Relaxed structures from a DFT study of Pt(MeCp)(CH3)3 adsorbed on Si-terminated PtSi(011) (axes b < a < c)

They can include metastable forms and reference structures, such as a clean host or a free molecule. Learned potentials proposed many of the starting structures, and made any amorphous part.

A slab (C9H16Pt49Si48), relaxed in rev-vdW-DF2 with the first 48 atoms held:
122
Lattice="13.2958 0 0 -5.9615 11.8844 0 0 0 27.5" pbc="T T F"
Si 6.135 1.099 6
Si 12.101 1.52 6
Si 1.321 4.07 6
Si 7.286 4.491 6
Si -3.494 7.041 6
Si 2.472 7.462 6
Si 4.988 10.012 6
Si -2.342 10.433 6
Pt 3.877 0.831 6.859
Pt 8.06 2.352 6.859
Pt -0.938 3.802 6.859
Pt 3.245 5.323 6.859
Pt 7.544 6.773 6.859
Pt -1.569 8.294 6.859
Pt 2.729 9.744 6.859
Pt 6.912 11.265 6.859
Pt 10.164 0.376 7.21
Pt 1.167 1.826 7.21
Pt 5.35 3.347 7.21
Pt 9.648 4.797 7.21
Pt 0.535 6.318 7.21
Pt 4.834 7.768 7.21
Pt -4.279 9.289 7.21
Pt 0.019 10.739 7.21
Si 7.906 0.108 8.069
Si 10.422 2.658 8.069
Si 3.091 3.079 8.069
Si 5.607 5.629 8.069
Si -1.723 6.051 8.069
Si 0.793 8.601 8.069
Si 6.758 9.022 8.069
Si -4.021 11.572 8.069
Si 4.608 0.151 9.099
Si 7.124 2.701 9.099
Si -0.206 3.122 9.099
Si 2.31 5.672 9.099
Si 8.275 6.093 9.099
Si -2.505 8.643 9.099
Si 3.461 9.065 9.099
Si 5.977 11.615 9.099
Pt 0.567 0.984 9.958
Pt 4.866 2.433 9.958
Pt 9.049 3.955 9.958
Pt 0.051 5.405 9.958
Pt 4.234 6.926 9.958
Pt 8.533 8.376 9.958
Pt -0.58 9.897 9.958
Pt 3.719 11.347 9.958
Pt 2.126 3.463 10.242
Pt 6.956 0.469 10.258
Pt 11.173 1.966 10.26
Pt 6.36 4.934 10.282
Pt -2.677 6.416 10.266
Pt 1.545 7.909 10.265
Pt 5.806 9.385 10.269
Pt -3.27 10.871 10.259
Si 2.859 1.305 11.04
Si 8.943 1.638 11.125
Si -1.976 4.271 11.121
Si 4.127 4.619 11.12
Si 6.509 7.242 11.133
Si -0.686 7.578 11.122
Si 1.704 10.209 11.115
Si 7.79 10.551 11.125
Si -0.454 1.217 12.297
Si 5.548 1.643 12.284
Si 8.025 4.194 12.3
Si 0.711 4.62 12.277
Si 3.239 7.167 12.292
Si 9.18 7.582 12.297
Si -1.583 10.105 12.276
Si 4.389 10.56 12.294
Pt 1.544 2.414 12.944
Pt 10.014 5.399 13.041
Pt 0.907 6.92 13.045
Pt 0.389 11.33 13.028
Pt 3.582 0.409 13.107
Pt 10.533 0.98 13.06
Pt 5.7 3.92 13.114
Pt 5.21 8.384 13.058
Pt -3.92 9.881 13.073
Pt 7.837 1.896 13.211
Pt -1.242 3.399 13.201
Pt 3.021 4.877 13.203
Pt 7.222 6.357 13.218
Pt -1.802 7.837 13.202
Pt 2.425 9.336 13.199
Pt 6.706 10.828 13.23
Si 1.352 0.206 14.122
Si 3.731 2.68 14.106
Si 9.773 3.15 14.169
Si -1.001 5.688 14.169
Si 4.941 6.113 14.175
Si 7.479 8.657 14.173
Si 0.145 9.072 14.172
Si 2.661 11.618 14.166
H 5.829 0.578 15.751
C 1.556 0.686 16.043
C 3.386 2.312 16.038
H 1.19 2.94 15.981
C 1.887 2.148 16.263
C 3.89 0.97 16.53
H 3.85 3.191 16.537
C 2.832 0.077 16.576
H 0.639 0.353 16.552
C 5.332 0.66 16.735
H -3.01 10.901 16.808
H 5.846 1.456 17.294
H -0.491 11.588 17.258
Pt 2.622 1.794 18.326
H 0.399 0.642 18.927
H 2.441 4.296 18.915
H 0.818 3.553 19.083
C 1.886 3.43 19.311
C 1.346 0.688 19.483
H -4.179 11.574 19.605
H 4.831 2.117 19.734
H 4.324 0.398 19.858
C 3.976 1.441 19.896
H 2.034 3.367 20.397
H 1.19 1.156 20.461
H 3.542 1.645 20.885

A slab (C9H16Pt49Si48), relaxed in rev-vdW-DF2 with the first 48 atoms held:
122
Lattice="13.2958 0 0 -5.9615 11.8844 0 0 0 27.5" pbc="T T F"
Si 6.135 1.099 6
Si 12.101 1.52 6
Si 1.321 4.07 6
Si 7.286 4.491 6
Si -3.494 7.041 6
Si 2.472 7.462 6
Si 4.988 10.012 6
Si -2.342 10.433 6
Pt 3.877 0.831 6.859
Pt 8.06 2.352 6.859
Pt -0.938 3.802 6.859
Pt 3.245 5.323 6.859
Pt 7.544 6.773 6.859
Pt -1.569 8.294 6.859
Pt 2.729 9.744 6.859
Pt 6.912 11.265 6.859
Pt 10.164 0.376 7.21
Pt 1.167 1.826 7.21
Pt 5.35 3.347 7.21
Pt 9.648 4.797 7.21
Pt 0.535 6.318 7.21
Pt 4.834 7.768 7.21
Pt -4.279 9.289 7.21
Pt 0.019 10.739 7.21
Si 7.906 0.108 8.069
Si 10.422 2.658 8.069
Si 3.091 3.079 8.069
Si 5.607 5.629 8.069
Si -1.723 6.051 8.069
Si 0.793 8.601 8.069
Si 6.758 9.022 8.069
Si -4.021 11.572 8.069
Si 4.608 0.151 9.099
Si 7.124 2.701 9.099
Si -0.206 3.122 9.099
Si 2.31 5.672 9.099
Si 8.275 6.093 9.099
Si -2.505 8.643 9.099
Si 3.461 9.065 9.099
Si 5.977 11.615 9.099
Pt 0.567 0.984 9.958
Pt 4.866 2.433 9.958
Pt 9.049 3.955 9.958
Pt 0.051 5.405 9.958
Pt 4.234 6.926 9.958
Pt 8.533 8.376 9.958
Pt -0.58 9.897 9.958
Pt 3.719 11.347 9.958
Pt 6.95 0.473 10.262
Pt 11.181 1.965 10.271
Pt 2.136 3.445 10.265
Pt 6.355 4.942 10.262
Pt -2.679 6.418 10.266
Pt 1.546 7.912 10.264
Pt 5.804 9.391 10.265
Pt -3.27 10.885 10.267
Si 2.839 1.303 11.124
Si 8.943 1.635 11.095
Si -1.947 4.274 11.099
Si 4.123 4.612 11.123
Si 6.505 7.247 11.123
Si -0.685 7.582 11.125
Si 1.698 10.215 11.12
Si 7.795 10.553 11.128
Si -0.44 1.223 12.285
Si 5.516 1.651 12.287
Si 8.014 4.211 12.273
Si 0.722 4.625 12.288
Si 3.231 7.169 12.293
Si 9.19 7.596 12.283
Si -1.59 10.138 12.29
Si 4.375 10.564 12.296
Pt 10.015 5.396 13.02
Pt 5.209 8.378 13.048
Pt -3.914 9.899 13.048
Pt 0.385 11.351 13.039
Pt 10.528 0.98 13.081
Pt 1.539 2.432 13.051
Pt 5.713 3.953 13.053
Pt 0.902 6.928 13.051
Pt 3.569 0.428 13.202
Pt 7.837 1.896 13.183
Pt -1.219 3.408 13.193
Pt 3.021 4.875 13.206
Pt 7.236 6.378 13.21
Pt -1.803 7.837 13.201
Pt 2.419 9.34 13.198
Pt 6.681 10.823 13.21
Si 9.79 3.156 14.033
Si 1.289 0.179 14.178
Si 3.803 2.717 14.185
Si -1.002 5.69 14.182
Si 4.952 6.124 14.178
Si 7.478 8.671 14.173
Si 0.139 9.09 14.171
Si 2.646 11.616 14.172
H 7.658 4.742 15.854
H 11.311 1.046 15.98
C 9.546 3.477 16.088
C 8.11 3.825 16.231
H 10.325 4.246 16.198
H 6.341 2.578 16.734
C 7.423 2.69 16.682
C 9.692 2.171 16.779
C 10.98 1.451 16.956
C 8.4 1.68 17.039
H 11.778 2.12 17.311
H 8.171 0.692 17.436
H 10.877 0.608 17.653
Pt 8.677 3.568 18.446
H 8.844 6.165 18.425
H 7.188 5.687 18.923
C 8.259 5.489 19.067
H 11.036 4.101 19.4
H 6.462 2.95 19.659
C 10.199 3.533 19.837
H 10.509 2.491 20.001
C 7.496 2.943 20.024
H 8.531 5.653 20.117
H 7.81 1.928 20.297
H 9.917 3.988 20.794
H 7.603 3.616 20.881

A slab (C9H16Pt49Si48), relaxed in rev-vdW-DF2 with the first 48 atoms held:
122
Lattice="13.2958 0 0 -5.9615 11.8844 0 0 0 27.5" pbc="T T F"
Si 6.135 1.099 6
Si 12.101 1.52 6
Si 1.321 4.07 6
Si 7.286 4.491 6
Si -3.494 7.041 6
Si 2.472 7.462 6
Si 4.988 10.012 6
Si -2.342 10.433 6
Pt 3.877 0.831 6.859
Pt 8.06 2.352 6.859
Pt -0.938 3.802 6.859
Pt 3.245 5.323 6.859
Pt 7.544 6.773 6.859
Pt -1.569 8.294 6.859
Pt 2.729 9.744 6.859
Pt 6.912 11.265 6.859
Pt 10.164 0.376 7.21
Pt 1.167 1.826 7.21
Pt 5.35 3.347 7.21
Pt 9.648 4.797 7.21
Pt 0.535 6.318 7.21
Pt 4.834 7.768 7.21
Pt -4.279 9.289 7.21
Pt 0.019 10.739 7.21
Si 7.906 0.108 8.069
Si 10.422 2.658 8.069
Si 3.091 3.079 8.069
Si 5.607 5.629 8.069
Si -1.723 6.051 8.069
Si 0.793 8.601 8.069
Si 6.758 9.022 8.069
Si -4.021 11.572 8.069
Si 4.608 0.151 9.099
Si 7.124 2.701 9.099
Si -0.206 3.122 9.099
Si 2.31 5.672 9.099
Si 8.275 6.093 9.099
Si -2.505 8.643 9.099
Si 3.461 9.065 9.099
Si 5.977 11.615 9.099
Pt 0.567 0.984 9.958
Pt 4.866 2.433 9.958
Pt 9.049 3.955 9.958
Pt 0.051 5.405 9.958
Pt 4.234 6.926 9.958
Pt 8.533 8.376 9.958
Pt -0.58 9.897 9.958
Pt 3.719 11.347 9.958
Pt 6.938 0.492 10.247
Pt 11.175 1.963 10.279
Pt 2.139 3.445 10.267
Pt 6.36 4.938 10.265
Pt -2.676 6.415 10.27
Pt 1.543 7.898 10.253
Pt 5.81 9.382 10.26
Pt -3.27 10.88 10.261
Si 1.709 10.217 11.033
Si 2.84 1.299 11.122
Si 8.941 1.649 11.117
Si -1.971 4.271 11.13
Si 4.131 4.605 11.122
Si 6.516 7.239 11.118
Si -0.692 7.581 11.127
Si 7.796 10.55 11.128
Si -0.451 1.221 12.298
Si 5.529 1.647 12.278
Si 8.055 4.198 12.29
Si 0.701 4.607 12.297
Si 3.238 7.131 12.273
Si 9.205 7.59 12.296
Si -1.598 10.127 12.3
Si 4.408 10.554 12.282
Pt 1.538 2.425 13.042
Pt 5.724 3.948 13.045
Pt 5.206 8.361 13.04
Pt 0.398 11.322 12.958
Pt 10.517 0.953 13.101
Pt 10.028 5.414 13.056
Pt 0.898 6.91 13.06
Pt 2.439 9.32 13.09
Pt -3.907 9.892 13.062
Pt 3.577 0.427 13.202
Pt 7.837 1.908 13.203
Pt -1.257 3.384 13.214
Pt 3.015 4.863 13.203
Pt 7.242 6.364 13.198
Pt -1.772 7.858 13.237
Pt 6.691 10.809 13.216
Si 0.215 9.115 14.132
Si 2.598 11.595 14.083
Si 1.295 0.179 14.168
Si 3.817 2.717 14.172
Si 9.759 3.144 14.172
Si -1.004 5.682 14.172
Si 4.964 6.1 14.172
Si 7.469 8.648 14.173
H 1.771 6.869 15.905
C 2.332 11.176 15.999
C 0.507 9.546 16.064
H 0.134 11.795 16.06
C 0.845 11 16.297
C 2.839 9.823 16.438
H 8.775 0.157 16.512
C 1.806 8.906 16.521
H -0.383 9.194 16.61
H 3.895 9.573 16.553
C 1.944 7.458 16.825
H 2.946 7.213 17.203
H 1.187 7.13 17.556
Pt 1.745 10.671 18.307
H 7.544 1.275 18.95
H -0.472 9.572 19.058
H 5.932 0.522 19.183
C 7.01 0.401 19.356
H 0.935 8.527 19.517
C 0.53 9.548 19.507
H 4.074 10.94 19.535
H 3.495 9.258 19.764
C 3.2 10.317 19.783
H 7.211 0.319 20.432
H 0.499 9.948 20.527
H 2.847 10.578 20.79

A slab (C9H16Pt49Si48), relaxed in rev-vdW-DF2 with the first 48 atoms held:
122
Lattice="13.2958 0 0 -5.9615 11.8844 0 0 0 27.5" pbc="T T F"
Si 6.135 1.099 6
Si 12.101 1.52 6
Si 1.321 4.07 6
Si 7.286 4.491 6
Si -3.494 7.041 6
Si 2.472 7.462 6
Si 4.988 10.012 6
Si -2.342 10.433 6
Pt 3.877 0.831 6.859
Pt 8.06 2.352 6.859
Pt -0.938 3.802 6.859
Pt 3.245 5.323 6.859
Pt 7.544 6.773 6.859
Pt -1.569 8.294 6.859
Pt 2.729 9.744 6.859
Pt 6.912 11.265 6.859
Pt 10.164 0.376 7.21
Pt 1.167 1.826 7.21
Pt 5.35 3.347 7.21
Pt 9.648 4.797 7.21
Pt 0.535 6.318 7.21
Pt 4.834 7.768 7.21
Pt -4.279 9.289 7.21
Pt 0.019 10.739 7.21
Si 7.906 0.108 8.069
Si 10.422 2.658 8.069
Si 3.091 3.079 8.069
Si 5.607 5.629 8.069
Si -1.723 6.051 8.069
Si 0.793 8.601 8.069
Si 6.758 9.022 8.069
Si -4.021 11.572 8.069
Si 4.608 0.151 9.099
Si 7.124 2.701 9.099
Si -0.206 3.122 9.099
Si 2.31 5.672 9.099
Si 8.275 6.093 9.099
Si -2.505 8.643 9.099
Si 3.461 9.065 9.099
Si 5.977 11.615 9.099
Pt 0.567 0.984 9.958
Pt 4.866 2.433 9.958
Pt 9.049 3.955 9.958
Pt 0.051 5.405 9.958
Pt 4.234 6.926 9.958
Pt 8.533 8.376 9.958
Pt -0.58 9.897 9.958
Pt 3.719 11.347 9.958
Pt 6.955 0.468 10.261
Pt 11.181 1.969 10.263
Pt 2.129 3.45 10.27
Pt 6.363 4.938 10.269
Pt -2.673 6.414 10.269
Pt 1.548 7.91 10.265
Pt 5.806 9.387 10.263
Pt -3.268 10.881 10.264
Si 2.836 1.302 11.091
Si 8.951 1.636 11.121
Si -1.97 4.269 11.126
Si 4.119 4.631 11.1
Si 6.51 7.244 11.124
Si -0.681 7.578 11.123
Si 1.703 10.21 11.12
Si 7.794 10.555 11.123
Si -0.42 1.221 12.301
Si 5.555 1.621 12.273
Si 8.053 4.191 12.287
Si 0.722 4.611 12.286
Si 3.237 7.175 12.286
Si 9.195 7.579 12.29
Si -1.574 10.122 12.281
Si 4.388 10.564 12.293
Pt 5.715 3.934 13.03
Pt 10.028 5.397 13.046
Pt 0.911 6.923 13.049
Pt 5.217 8.377 13.044
Pt -3.904 9.886 13.039
Pt 0.396 11.333 13.05
Pt 10.545 0.986 13.052
Pt 1.552 2.423 13.083
Pt 3.565 0.416 13.167
Pt 7.846 1.897 13.203
Pt -1.226 3.397 13.206
Pt 3.023 4.894 13.194
Pt 7.235 6.355 13.201
Pt -1.794 7.839 13.2
Pt 2.43 9.341 13.202
Pt 6.696 10.815 13.206
Si 3.818 2.73 14.047
Si 1.301 0.157 14.189
Si 9.79 3.145 14.177
Si -0.993 5.688 14.169
Si 4.957 6.126 14.171
Si 7.487 8.656 14.172
Si 0.15 9.074 14.178
Si 2.682 11.625 14.174
H 5.169 0.437 15.948
C 4.115 2.461 16.096
C 5.229 1.488 16.229
H 7.558 4.956 16.186
H 3.088 2.149 16.343
C 6.401 2.184 16.547
H 7.405 1.766 16.568
C 4.676 3.708 16.67
C 6.068 3.576 16.817
H 4.117 4.635 16.793
C 7.053 4.65 17.12
H 6.565 5.54 17.541
H 7.833 4.302 17.813
Pt 5.002 2.185 18.43
H -2.286 11.862 18.805
H -0.536 11.54 19.041
C 4.602 0.344 19.273
H 2.755 3.032 19.424
H 7.298 1.709 19.569
C 3.769 3.031 19.85
C 6.464 2.351 19.88
H 6.768 3.406 19.91
H 4.086 4.065 20.041
H 4.463 0.403 20.359
H 3.766 2.467 20.791
H 6.085 2.036 20.858
